Relaxed point defects in KSc3S5 (Pnma)

Each is one defect in a periodic cell, named by the atoms that it adds and removes. Nearby atoms may have rearranged, and its site needn't be the most stable one. Unless it was free, the lattice is the bulk crystal's, which may come from another functional.

K in place of one S atom (K13S59Sc36, charge +1), relaxed in r2SCAN:
108
Lattice="0 0 -11.189 0 -11.2157 0 -19.8344 0 0" pbc="T T T"
Sc -5.962 -10.282 -10.909
Sc -5.95 -6.551 -10.901
Sc -5.948 -2.801 -10.9
S -3.397 -10.28 -10.816
S -3.389 -6.542 -10.807
S -3.388 -2.802 -10.807
S -8.577 -10.281 -10.728
S -8.564 -6.57 -10.684
S -8.56 -2.786 -10.681
Sc -11.003 -10.28 -9.945
Sc -10.98 -6.535 -9.897
Sc -10.972 -2.821 -9.889
S -13.588 -10.28 -9.562
S -13.565 -6.504 -9.52
S -13.567 -2.848 -9.513
K -17.944 -10.278 -9.299
K -17.924 -6.536 -9.31
K -17.929 -2.799 -9.313
S -5.926 -8.414 -9.225
S -5.923 -4.676 -9.226
S -5.926 -0.934 -9.224
Sc -3.377 -8.414 -9.097
Sc -3.375 -4.672 -9.089
Sc -3.377 -0.929 -9.097
S -0.857 -8.408 -8.596
S -0.851 -4.67 -8.592
S -0.856 -0.935 -8.597
S -10.742 -8.422 -8.18
S -10.74 -0.923 -8.183
S -10.735 -4.677 -8.132
Sc -13.333 -8.435 -7.707
Sc -13.33 -0.907 -7.702
K -7.876 -10.279 -7.572
S -15.856 -8.409 -7.552
Sc -13.272 -4.668 -7.581
S -15.853 -0.928 -7.552
K -7.886 -6.505 -7.514
S -15.814 -4.667 -7.524
K -7.874 -2.846 -7.52
S -3.667 -10.28 -7.167
S -3.656 -6.542 -7.162
S -3.657 -2.803 -7.162
Sc -1.065 -10.279 -6.851
Sc -1.056 -6.539 -6.845
Sc -1.056 -2.802 -6.844
S -18.464 -10.277 -6.069
S -18.443 -6.54 -6.069
S -18.443 -2.796 -6.069
Sc -15.863 -10.274 -5.873
S -13.242 -10.277 -5.909
S -13.29 -6.575 -5.897
Sc -15.836 -6.543 -5.854
Sc -15.834 -2.793 -5.857
S -13.278 -2.766 -5.89
Sc -4.034 -8.411 -5.283
Sc -4.002 -4.674 -5.265
Sc -4.034 -0.936 -5.284
S -6.642 -8.408 -5.226
S -6.581 -4.672 -5.21
S -6.646 -0.941 -5.227
S -1.444 -8.411 -5.074
K -10.678 -8.19 -5.065
S -1.423 -4.67 -5.067
K -10.604 -1.182 -5.104
S -1.444 -0.93 -5.074
Sc -18.848 -8.383 -4.326
Sc -18.817 -4.668 -4.292
Sc -18.846 -0.953 -4.327
S -16.22 -4.666 -3.971
S -16.216 -8.463 -3.938
S -16.209 -0.873 -3.938
S -4.085 -10.282 -3.608
S -4.052 -6.554 -3.592
K -12.036 -4.673 -3.618
S -4.052 -2.794 -3.591
Sc -6.618 -10.282 -3.514
Sc -6.588 -6.539 -3.498
Sc -6.587 -2.808 -3.496
S -9.211 -10.289 -3.067
S -9.113 -6.505 -3
S -9.112 -2.847 -2.992
K -12.665 -10.386 -2.858
S -19.132 -10.276 -2.558
S -19.034 -6.544 -2.556
S -19.032 -2.791 -2.555
Sc -16.736 -10.273 -2.06
Sc -16.504 -6.537 -2.051
Sc -16.504 -2.797 -2.054
S -13.98 -6.608 -1.912
S -13.973 -2.727 -1.912
K -1.985 -8.405 -1.832
K -1.94 -4.673 -1.812
K -1.986 -0.941 -1.833
S -6.376 -8.425 -1.596
S -6.327 -4.675 -1.571
S -6.373 -0.926 -1.592
Sc -8.993 -8.403 -1.283
Sc -8.984 -0.95 -1.277
Sc -8.926 -4.679 -1.231
S -11.436 -8.434 -0.53
S -11.36 -4.674 -0.468
S -11.428 -0.93 -0.508
S -16.527 -8.438 -0.352
S -16.515 -0.899 -0.355
S -16.504 -4.667 -0.333
Sc -13.951 -4.666 -0.282
Sc -14.005 -8.281 -0.055
Sc -14.003 -1.066 -0.041

K in place of one S atom (K13S59Sc36, charge +3), loosely relaxed in r2SCAN:
108
Lattice="0 0 -11.189 0 -11.2157 0 -19.8344 0 0" pbc="T T T"
Sc -13.941 -8.158 -11.18
Sc -13.943 -1.184 -11.176
Sc -5.948 -10.282 -10.92
Sc -5.924 -6.552 -10.917
Sc -5.923 -2.798 -10.916
S -3.396 -10.281 -10.826
S -3.382 -6.541 -10.818
S -3.381 -2.805 -10.818
S -8.596 -10.281 -10.72
S -8.562 -6.583 -10.661
S -8.561 -2.766 -10.661
Sc -11.003 -10.282 -9.939
Sc -10.934 -6.507 -9.881
Sc -10.934 -2.836 -9.879
S -13.606 -10.28 -9.626
S -13.556 -6.458 -9.485
S -13.556 -2.885 -9.483
K -17.989 -6.554 -9.354
K -17.99 -2.79 -9.355
K -17.989 -10.279 -9.326
S -5.917 -4.674 -9.254
S -5.923 -8.415 -9.245
S -5.923 -0.933 -9.245
Sc -3.38 -8.414 -9.11
Sc -3.375 -4.673 -9.103
Sc -3.379 -0.933 -9.11
S -0.859 -8.41 -8.589
S -0.849 -4.674 -8.592
S -0.858 -0.938 -8.59
S -10.782 -8.428 -8.189
S -10.78 -0.916 -8.183
S -10.741 -4.673 -8.099
K -7.82 -10.281 -7.581
S -15.842 -8.404 -7.562
Sc -13.321 -8.406 -7.594
S -15.84 -0.94 -7.562
Sc -13.318 -0.941 -7.589
K -7.793 -6.497 -7.528
S -15.807 -4.671 -7.519
Sc -13.258 -4.673 -7.501
K -7.793 -2.851 -7.529
S -3.681 -10.281 -7.178
S -3.671 -6.54 -7.173
S -3.671 -2.807 -7.173
Sc -1.097 -10.282 -6.858
Sc -1.088 -6.535 -6.849
Sc -1.088 -2.813 -6.849
S -18.483 -10.281 -6.077
S -18.455 -6.539 -6.073
S -18.455 -2.807 -6.073
Sc -15.939 -10.279 -5.896
S -13.283 -10.28 -5.914
S -13.293 -6.586 -5.857
Sc -15.892 -6.54 -5.859
Sc -15.893 -2.802 -5.859
S -13.292 -2.761 -5.855
Sc -4.059 -8.408 -5.295
Sc -4.013 -4.674 -5.268
Sc -4.059 -0.941 -5.295
S -6.678 -8.403 -5.23
S -6.592 -4.673 -5.217
S -6.678 -0.945 -5.23
S -1.463 -8.41 -5.073
K -10.437 -8.148 -5.131
S -1.428 -4.673 -5.058
K -10.421 -1.204 -5.134
S -1.464 -0.937 -5.073
Sc -18.897 -8.376 -4.35
Sc -18.898 -0.969 -4.35
Sc -18.84 -4.673 -4.287
S -16.218 -4.672 -3.97
S -16.229 -8.482 -3.935
S -16.232 -0.863 -3.935
S -4.107 -10.282 -3.621
S -4.07 -6.556 -3.599
K -11.956 -4.674 -3.601
S -4.069 -2.793 -3.599
Sc -6.624 -10.281 -3.526
Sc -6.595 -6.529 -3.501
Sc -6.594 -2.817 -3.5
S -9.236 -10.282 -3.038
S -9.127 -6.485 -2.953
S -9.126 -2.864 -2.95
K -12.574 -10.296 -2.896
S -19.196 -10.28 -2.564
S -19.019 -6.558 -2.543
S -19.019 -2.787 -2.544
Sc -16.847 -10.279 -2.132
Sc -16.511 -6.543 -2.057
Sc -16.51 -2.8 -2.057
S -13.959 -6.598 -1.908
S -13.958 -2.741 -1.907
K -2.024 -8.4 -1.831
K -1.959 -4.674 -1.814
K -2.023 -0.946 -1.833
S -6.398 -8.424 -1.606
S -6.333 -4.675 -1.575
S -6.398 -0.925 -1.605
Sc -8.974 -8.398 -1.269
Sc -8.973 -0.949 -1.267
Sc -8.9 -4.675 -1.188
S -11.465 -8.422 -0.503
S -11.465 -0.927 -0.502
S -16.406 -8.506 -0.398
S -11.352 -4.671 -0.44
S -16.407 -0.836 -0.399
S -16.488 -4.672 -0.336
Sc -13.935 -4.671 -0.3

K in place of one S atom (K13S59Sc36, charge +2, atomic moments summing to 0.5 μB), loosely relaxed in r2SCAN:
108
Lattice="0 0 -11.189 0 -11.2157 0 -19.8344 0 0" pbc="T T T"
Sc -5.95 -10.282 -10.912
Sc -5.932 -6.549 -10.906
Sc -5.931 -2.8 -10.905
S -3.392 -10.28 -10.82
S -3.381 -6.543 -10.809
S -3.38 -2.802 -10.809
S -8.578 -10.281 -10.721
S -8.559 -6.575 -10.675
S -8.558 -2.775 -10.674
Sc -10.993 -10.277 -9.93
Sc -10.962 -6.538 -9.893
Sc -10.959 -2.813 -9.893
S -13.588 -10.282 -9.559
S -13.568 -6.504 -9.522
S -13.569 -2.842 -9.522
K -17.966 -10.28 -9.304
K -17.956 -6.541 -9.327
K -17.959 -2.801 -9.33
S -5.922 -8.414 -9.233
S -5.919 -4.674 -9.237
S -5.922 -0.934 -9.233
Sc -3.378 -8.415 -9.101
Sc -3.378 -4.673 -9.095
Sc -3.379 -0.93 -9.101
S -0.862 -8.412 -8.592
S -0.859 -4.673 -8.586
S -0.863 -0.935 -8.592
S -10.759 -8.423 -8.166
S -10.76 -0.922 -8.173
S -10.754 -4.675 -8.128
Sc -13.326 -8.424 -7.652
K -7.842 -10.282 -7.577
Sc -13.28 -4.673 -7.554
Sc -13.326 -0.923 -7.649
S -15.849 -8.41 -7.548
K -7.835 -6.498 -7.525
S -15.82 -4.67 -7.529
K -7.833 -2.849 -7.524
S -15.849 -0.934 -7.549
S -3.678 -10.281 -7.168
S -3.665 -6.542 -7.165
S -3.665 -2.805 -7.166
Sc -1.082 -10.281 -6.852
Sc -1.072 -6.542 -6.845
Sc -1.072 -2.805 -6.845
S -18.472 -10.281 -6.072
S -18.45 -6.544 -6.068
S -18.45 -2.8 -6.069
Sc -15.897 -10.28 -5.874
S -13.258 -10.28 -5.923
S -13.287 -6.585 -5.895
Sc -15.862 -6.538 -5.863
Sc -15.863 -2.805 -5.863
S -13.284 -2.763 -5.894
Sc -4.047 -8.409 -5.287
Sc -4.011 -4.674 -5.265
Sc -4.047 -0.939 -5.287
S -6.661 -8.405 -5.224
S -6.587 -4.673 -5.208
S -6.661 -0.941 -5.223
S -1.453 -8.413 -5.07
K -10.54 -8.158 -5.098
S -1.43 -4.673 -5.065
K -10.534 -1.195 -5.102
S -1.453 -0.933 -5.071
Sc -18.866 -8.387 -4.332
Sc -18.833 -4.672 -4.291
Sc -18.866 -0.958 -4.331
S -16.225 -4.672 -3.973
S -16.22 -8.464 -3.941
S -16.22 -0.881 -3.942
S -4.097 -10.282 -3.612
S -4.059 -6.554 -3.594
K -11.999 -4.675 -3.613
S -4.058 -2.794 -3.594
Sc -6.624 -10.28 -3.511
Sc -6.591 -6.534 -3.492
Sc -6.589 -2.812 -3.492
S -9.217 -10.283 -3.054
S -9.116 -6.497 -2.971
S -9.114 -2.851 -2.97
K -12.605 -10.287 -2.883
S -19.133 -10.28 -2.554
S -19.033 -6.551 -2.553
S -19.033 -2.793 -2.552
Sc -16.744 -10.279 -2.08
Sc -16.517 -6.544 -2.051
Sc -16.516 -2.8 -2.053
S -13.976 -6.605 -1.913
S -13.974 -2.741 -1.915
K -1.997 -8.405 -1.834
K -1.949 -4.673 -1.814
K -1.999 -0.942 -1.835
S -6.377 -8.422 -1.594
S -6.318 -4.674 -1.568
S -6.376 -0.926 -1.594
Sc -8.978 -8.405 -1.278
Sc -8.976 -0.943 -1.277
Sc -8.907 -4.675 -1.216
S -11.44 -8.438 -0.517
S -11.353 -4.675 -0.451
S -11.439 -0.91 -0.51
S -16.509 -8.452 -0.36
S -16.506 -0.892 -0.362
S -16.499 -4.672 -0.337
Sc -13.946 -4.671 -0.297
Sc -13.994 -8.285 -0.072
Sc -13.991 -1.06 -0.074

K in place of one Sc atom (K13S60Sc35, charge -2), relaxed in r2SCAN:
108
Lattice="0 0 -11.189 0 -11.2157 0 -19.8344 0 0" pbc="T T T"
Sc -5.957 -10.284 -10.869
Sc -5.953 -6.547 -10.877
Sc -5.953 -2.806 -10.877
S -3.393 -10.282 -10.784
S -3.39 -6.543 -10.786
S -3.389 -2.805 -10.786
S -8.518 -10.282 -10.736
S -8.51 -6.536 -10.743
S -8.51 -2.814 -10.744
Sc -10.949 -10.282 -9.991
Sc -10.947 -6.528 -10
Sc -10.947 -2.82 -9.999
S -13.516 -10.281 -9.675
S -13.482 -6.523 -9.668
S -13.483 -2.825 -9.669
K -17.898 -6.549 -9.312
K -17.893 -2.799 -9.312
S -5.942 -8.414 -9.188
S -5.938 -4.676 -9.194
S -5.942 -0.938 -9.189
K -17.639 -10.284 -9.14
Sc -3.38 -8.414 -9.061
Sc -3.384 -4.674 -9.068
Sc -3.38 -0.934 -9.062
S -0.864 -8.415 -8.596
S -0.863 -4.674 -8.607
S -0.864 -0.937 -8.597
S -10.648 -8.372 -8.314
S -10.648 -0.976 -8.312
S -10.716 -4.675 -8.234
Sc -13.219 -8.413 -7.715
S -15.715 -8.222 -7.713
Sc -13.271 -4.674 -7.708
S -15.714 -1.127 -7.709
Sc -13.218 -0.938 -7.715
S -15.799 -4.672 -7.562
K -8.073 -10.282 -7.413
K -8.026 -6.54 -7.446
K -8.027 -2.809 -7.447
S -3.656 -6.541 -7.154
S -3.656 -2.808 -7.154
S -3.661 -10.283 -7.149
Sc -1.023 -10.284 -6.816
Sc -1.04 -6.548 -6.843
Sc -1.04 -2.802 -6.843
S -12.644 -10.284 -6.184
S -18.52 -10.28 -6.052
S -18.47 -6.541 -6.091
S -18.469 -2.81 -6.091
S -13.236 -6.537 -5.98
S -13.235 -2.813 -5.978
Sc -15.837 -6.577 -5.932
Sc -15.837 -2.769 -5.927
K -15.512 -10.281 -5.646
Sc -3.975 -8.417 -5.261
Sc -3.975 -4.675 -5.259
Sc -3.976 -0.935 -5.261
S -6.55 -8.412 -5.221
S -6.547 -4.674 -5.226
S -6.552 -0.936 -5.22
S -1.443 -8.392 -5.064
S -1.428 -4.674 -5.081
S -1.444 -0.959 -5.064
Sc -18.818 -8.418 -4.31
Sc -18.82 -4.675 -4.301
Sc -18.817 -0.929 -4.312
S -16.272 -4.675 -3.976
S -16.338 -8.248 -3.854
S -16.336 -1.099 -3.851
K -11.857 -8.41 -3.791
K -11.912 -4.675 -3.771
K -11.864 -0.938 -3.788
S -4.013 -10.283 -3.572
S -4.017 -6.543 -3.576
S -4.018 -2.808 -3.575
Sc -6.553 -10.282 -3.508
Sc -6.555 -6.542 -3.511
Sc -6.556 -2.805 -3.511
S -9.078 -10.282 -3.061
S -9.082 -6.547 -3.073
S -9.083 -2.803 -3.072
S -19.075 -10.282 -2.539
S -19.109 -6.519 -2.533
S -19.108 -2.828 -2.535
Sc -16.543 -10.279 -2.069
S -13.983 -10.281 -2.059
Sc -16.554 -6.519 -2.043
S -13.969 -6.534 -2.007
Sc -16.554 -2.833 -2.041
S -13.967 -2.815 -2.005
K -1.913 -8.412 -1.791
K -1.929 -4.674 -1.8
K -1.914 -0.936 -1.792
S -6.296 -8.413 -1.584
S -6.29 -4.675 -1.59
S -6.296 -0.937 -1.584
Sc -8.898 -8.412 -1.307
Sc -8.894 -4.676 -1.315
Sc -8.899 -0.938 -1.308
S -11.321 -8.413 -0.59
S -11.302 -4.673 -0.606
S -11.32 -0.936 -0.59
Sc -13.928 -8.409 -0.355
Sc -13.928 -0.937 -0.353
S -16.484 -8.422 -0.332
S -16.476 -4.676 -0.288
Sc -13.912 -4.675 -0.332
S -16.484 -0.925 -0.336

K in place of one Sc atom (K13S60Sc35, charge -1, atomic moments summing to 0.7 μB), loosely relaxed in r2SCAN:
108
Lattice="0 0 -11.189 0 -11.2157 0 -19.8344 0 0" pbc="T T T"
Sc -5.951 -10.284 -10.865
Sc -5.945 -6.547 -10.87
Sc -5.946 -2.806 -10.871
S -3.392 -10.281 -10.776
S -3.389 -6.544 -10.78
S -3.389 -2.803 -10.779
S -8.523 -10.283 -10.727
S -8.511 -6.541 -10.73
S -8.511 -2.812 -10.731
Sc -10.951 -10.286 -10.009
Sc -10.94 -6.527 -10.005
Sc -10.941 -2.827 -10.005
S -13.53 -10.285 -9.679
S -13.489 -6.525 -9.668
S -13.487 -2.83 -9.671
K -17.949 -6.545 -9.342
K -17.943 -2.801 -9.336
K -17.69 -10.283 -9.172
S -5.942 -8.413 -9.185
S -5.941 -4.675 -9.189
S -5.943 -0.937 -9.185
Sc -3.383 -8.413 -9.058
Sc -3.39 -4.674 -9.066
Sc -3.383 -0.934 -9.058
S -0.863 -8.415 -8.587
S -0.866 -4.672 -8.594
S -0.864 -0.932 -8.586
S -10.663 -8.388 -8.312
S -10.664 -0.968 -8.312
S -10.73 -4.678 -8.241
Sc -13.22 -8.393 -7.746
S -15.729 -8.187 -7.718
Sc -13.27 -4.676 -7.71
S -15.729 -1.153 -7.717
Sc -13.225 -0.965 -7.748
S -15.811 -4.676 -7.586
K -8.041 -10.283 -7.415
K -8.008 -6.54 -7.435
K -8.01 -2.81 -7.435
S -3.659 -10.28 -7.143
S -3.658 -6.538 -7.149
S -3.657 -2.807 -7.149
Sc -1.029 -10.281 -6.814
Sc -1.051 -6.548 -6.842
Sc -1.051 -2.799 -6.841
S -12.642 -10.287 -6.219
S -18.506 -10.278 -6.064
S -18.464 -6.533 -6.094
S -18.464 -2.81 -6.093
S -13.254 -6.544 -5.987
S -13.255 -2.812 -5.986
Sc -15.853 -6.546 -5.883
Sc -15.857 -2.794 -5.889
K -15.51 -10.279 -5.662
Sc -3.978 -8.414 -5.258
Sc -3.977 -4.674 -5.255
Sc -3.977 -0.934 -5.258
S -6.551 -8.412 -5.208
S -6.548 -4.674 -5.21
S -6.55 -0.934 -5.207
S -1.437 -8.391 -5.059
S -1.424 -4.672 -5.075
S -1.436 -0.952 -5.058
Sc -18.82 -8.414 -4.317
Sc -18.828 -4.672 -4.301
Sc -18.817 -0.926 -4.317
S -16.263 -4.674 -3.973
S -16.328 -8.249 -3.866
S -16.322 -1.099 -3.869
K -11.831 -8.407 -3.794
K -11.892 -4.677 -3.78
K -11.841 -0.95 -3.791
S -4.009 -10.281 -3.571
S -4.013 -6.542 -3.571
S -4.014 -2.806 -3.571
Sc -6.549 -10.281 -3.497
Sc -6.548 -6.544 -3.501
Sc -6.549 -2.804 -3.501
S -9.082 -6.544 -3.052
S -9.083 -2.807 -3.052
S -9.081 -10.283 -3.043
S -19.054 -10.279 -2.552
S -19.094 -6.522 -2.541
S -19.094 -2.822 -2.541
Sc -16.537 -10.279 -2.076
S -13.974 -10.285 -2.077
Sc -16.552 -6.524 -2.042
S -13.963 -6.537 -2.015
Sc -16.554 -2.823 -2.042
S -13.964 -2.817 -2.014
K -1.919 -8.412 -1.788
K -1.934 -4.673 -1.794
K -1.919 -0.935 -1.788
S -6.294 -8.414 -1.575
S -6.289 -4.675 -1.58
S -6.295 -0.936 -1.576
Sc -8.888 -8.411 -1.301
Sc -8.883 -4.676 -1.304
Sc -8.889 -0.94 -1.3
S -11.322 -8.414 -0.585
S -11.305 -4.679 -0.6
S -11.323 -0.941 -0.585
Sc -13.919 -8.415 -0.37
Sc -13.922 -0.937 -0.369
S -16.472 -8.426 -0.34
S -16.467 -4.674 -0.299
Sc -13.908 -4.677 -0.346
S -16.475 -0.921 -0.341

Sc in place of one S atom (K12S59Sc37, charge +1, atomic moments summing to 1.3 μB), relaxed in r2SCAN:
108
Lattice="0 0 -11.189 0 -11.2157 0 -19.8344 0 0" pbc="T T T"
Sc -5.895 -10.282 -10.829
S -3.297 -10.282 -10.768
Sc -5.922 -6.539 -10.821
S -3.356 -6.541 -10.76
Sc -5.924 -2.809 -10.821
S -3.358 -2.804 -10.761
K -19.358 -10.282 -10.677
S -8.491 -10.281 -10.642
S -8.504 -6.543 -10.646
S -8.505 -2.803 -10.645
Sc -10.878 -10.278 -9.914
Sc -10.927 -6.521 -9.908
Sc -10.927 -2.822 -9.913
S -13.521 -6.54 -9.652
Sc -15.65 -10.295 -9.571
S -13.521 -2.806 -9.644
K -17.922 -6.552 -9.361
K -17.92 -2.797 -9.359
S -5.896 -8.419 -9.147
S -5.904 -4.674 -9.137
S -5.896 -0.929 -9.147
Sc -3.358 -8.403 -9.04
Sc -3.356 -4.672 -9.047
Sc -3.359 -0.943 -9.039
S -0.827 -8.388 -8.563
S -0.82 -4.674 -8.567
S -0.826 -0.961 -8.563
S -10.763 -8.423 -8.173
S -10.762 -0.92 -8.173
S -10.752 -4.669 -8.15
S -15.828 -8.482 -7.725
Sc -13.258 -8.347 -7.713
Sc -13.309 -4.677 -7.737
Sc -13.247 -0.998 -7.707
S -15.825 -0.86 -7.726
S -15.841 -4.668 -7.624
K -7.954 -10.282 -7.387
K -7.983 -6.543 -7.386
K -7.983 -2.804 -7.387
S -3.597 -10.281 -7.123
S -3.613 -6.54 -7.119
S -3.613 -2.808 -7.118
Sc -0.991 -10.281 -6.824
Sc -1.023 -6.529 -6.813
Sc -1.024 -2.817 -6.814
S -18.401 -10.283 -6.088
S -13.268 -10.281 -6.07
S -18.416 -6.543 -6.083
S -18.409 -2.801 -6.082
S -13.307 -6.532 -5.991
S -13.306 -2.813 -5.994
Sc -15.84 -10.276 -5.881
Sc -15.862 -6.541 -5.927
Sc -15.862 -2.818 -5.901
S -6.533 -8.41 -5.175
Sc -3.968 -8.412 -5.245
S -6.54 -4.672 -5.171
Sc -3.974 -4.675 -5.233
S -6.533 -0.936 -5.176
Sc -3.968 -0.937 -5.243
S -1.37 -8.414 -5.051
S -1.37 -0.934 -5.051
S -1.373 -4.673 -5.029
Sc -18.769 -8.418 -4.323
Sc -18.78 -4.673 -4.291
Sc -18.771 -0.929 -4.316
S -16.162 -8.406 -4.035
S -16.182 -4.676 -4.033
S -16.164 -0.939 -4.036
K -11.791 -8.42 -3.816
K -11.788 -4.672 -3.803
K -11.8 -0.928 -3.807
S -3.993 -10.282 -3.565
S -3.995 -6.538 -3.56
S -3.997 -2.81 -3.559
Sc -6.535 -10.282 -3.465
Sc -6.536 -6.541 -3.461
Sc -6.538 -2.803 -3.459
S -9.065 -10.281 -2.984
S -9.07 -6.548 -2.984
S -9.073 -2.799 -2.984
S -18.94 -10.277 -2.558
S -18.941 -6.566 -2.537
S -18.952 -2.784 -2.539
Sc -16.355 -10.285 -2.166
Sc -16.42 -6.535 -2.134
S -13.885 -6.522 -2.056
Sc -16.423 -2.808 -2.122
S -13.89 -2.824 -2.058
S -13.836 -10.279 -1.996
K -2.037 -8.359 -1.883
K -2.038 -0.989 -1.883
K -1.894 -4.673 -1.775
S -6.262 -8.415 -1.529
S -6.271 -4.674 -1.53
S -6.264 -0.932 -1.527
Sc -8.841 -8.408 -1.243
Sc -8.855 -4.673 -1.239
Sc -8.845 -0.938 -1.242
S -11.277 -8.431 -0.478
S -11.288 -4.672 -0.509
S -11.282 -0.911 -0.476
Sc -13.781 -8.335 -0.39
S -16.423 -4.677 -0.392
Sc -13.797 -1.006 -0.381
Sc -13.87 -4.668 -0.33
S -16.402 -0.836 -0.259
S -16.388 -8.526 -0.241

Sc in place of one S atom (K12S59Sc37, charge +3), relaxed in r2SCAN:
108
Lattice="0 0 -11.189 0 -11.2157 0 -19.8344 0 0" pbc="T T T"
Sc -5.841 -10.284 -10.837
S -3.246 -10.282 -10.761
Sc -5.89 -6.54 -10.82
S -3.328 -6.543 -10.754
Sc -5.89 -2.81 -10.821
S -3.328 -2.806 -10.753
K -19.604 -10.284 -10.738
S -8.441 -10.282 -10.636
S -8.487 -6.547 -10.634
S -8.487 -2.803 -10.633
Sc -10.773 -10.283 -9.916
Sc -10.896 -6.528 -9.912
Sc -10.896 -2.82 -9.912
S -13.519 -6.573 -9.654
S -13.52 -2.774 -9.656
Sc -15.848 -10.283 -9.562
K -18.013 -6.542 -9.391
K -18.011 -2.806 -9.385
S -5.863 -8.425 -9.151
S -5.864 -0.926 -9.151
S -5.877 -4.675 -9.138
Sc -3.337 -8.4 -9.032
Sc -3.339 -4.674 -9.045
Sc -3.337 -0.948 -9.032
S -0.798 -8.388 -8.54
S -0.804 -4.675 -8.546
S -0.799 -0.962 -8.54
S -10.756 -8.436 -8.16
S -10.756 -0.913 -8.16
S -10.761 -4.674 -8.143
S -15.815 -8.501 -7.756
S -15.82 -0.844 -7.758
Sc -13.203 -8.338 -7.672
Sc -13.28 -4.674 -7.75
Sc -13.205 -1.011 -7.678
S -15.847 -4.673 -7.645
K -7.895 -10.282 -7.374
K -7.928 -6.542 -7.384
K -7.928 -2.805 -7.383
S -3.578 -10.283 -7.119
S -3.601 -6.542 -7.114
S -3.6 -2.808 -7.114
Sc -0.993 -10.283 -6.816
Sc -1.035 -6.532 -6.806
Sc -1.033 -2.818 -6.805
S -18.379 -10.281 -6.083
S -13.281 -10.283 -6.067
S -18.399 -6.546 -6.081
S -18.398 -2.802 -6.08
Sc -15.884 -6.51 -5.961
S -13.326 -6.529 -5.997
S -13.325 -2.817 -5.998
Sc -15.847 -10.281 -5.9
Sc -15.88 -2.841 -5.95
S -6.52 -8.409 -5.172
Sc -3.969 -8.414 -5.244
S -6.531 -4.675 -5.168
Sc -3.981 -4.675 -5.236
S -6.521 -0.938 -5.17
Sc -3.969 -0.938 -5.244
S -1.351 -8.416 -5.034
S -1.357 -4.675 -5.012
S -1.351 -0.933 -5.033
Sc -18.774 -8.417 -4.322
Sc -18.796 -4.673 -4.294
Sc -18.774 -0.93 -4.324
S -16.142 -8.404 -4.045
S -16.165 -4.673 -4.046
S -16.142 -0.944 -4.046
K -11.693 -8.421 -3.843
K -11.693 -4.674 -3.838
K -11.69 -0.926 -3.848
S -3.978 -10.284 -3.568
S -3.984 -6.536 -3.566
S -3.983 -2.815 -3.566
Sc -6.515 -10.28 -3.467
Sc -6.519 -6.542 -3.459
Sc -6.518 -2.808 -3.46
S -9.043 -10.283 -2.972
S -9.055 -6.548 -2.973
S -9.053 -2.802 -2.973
S -18.898 -10.281 -2.553
S -18.912 -6.565 -2.527
S -18.914 -2.782 -2.526
Sc -16.358 -10.283 -2.16
Sc -16.42 -6.515 -2.124
S -13.875 -6.524 -2.073
Sc -16.426 -2.829 -2.113
S -13.877 -2.827 -2.076
S -13.829 -10.28 -2.024
K -2.081 -8.348 -1.889
K -2.082 -1.003 -1.889
K -1.925 -4.675 -1.774
S -6.234 -8.416 -1.526
S -6.248 -4.675 -1.525
S -6.236 -0.934 -1.528
Sc -8.799 -8.405 -1.249
Sc -8.818 -4.675 -1.234
Sc -8.8 -0.945 -1.248
S -11.257 -8.452 -0.468
S -11.275 -4.674 -0.503
S -11.257 -0.897 -0.469
Sc -13.732 -8.332 -0.441
S -16.401 -4.675 -0.407
Sc -13.731 -1.015 -0.448
Sc -13.815 -4.672 -0.344
S -16.364 -0.821 -0.252
S -16.365 -8.532 -0.249
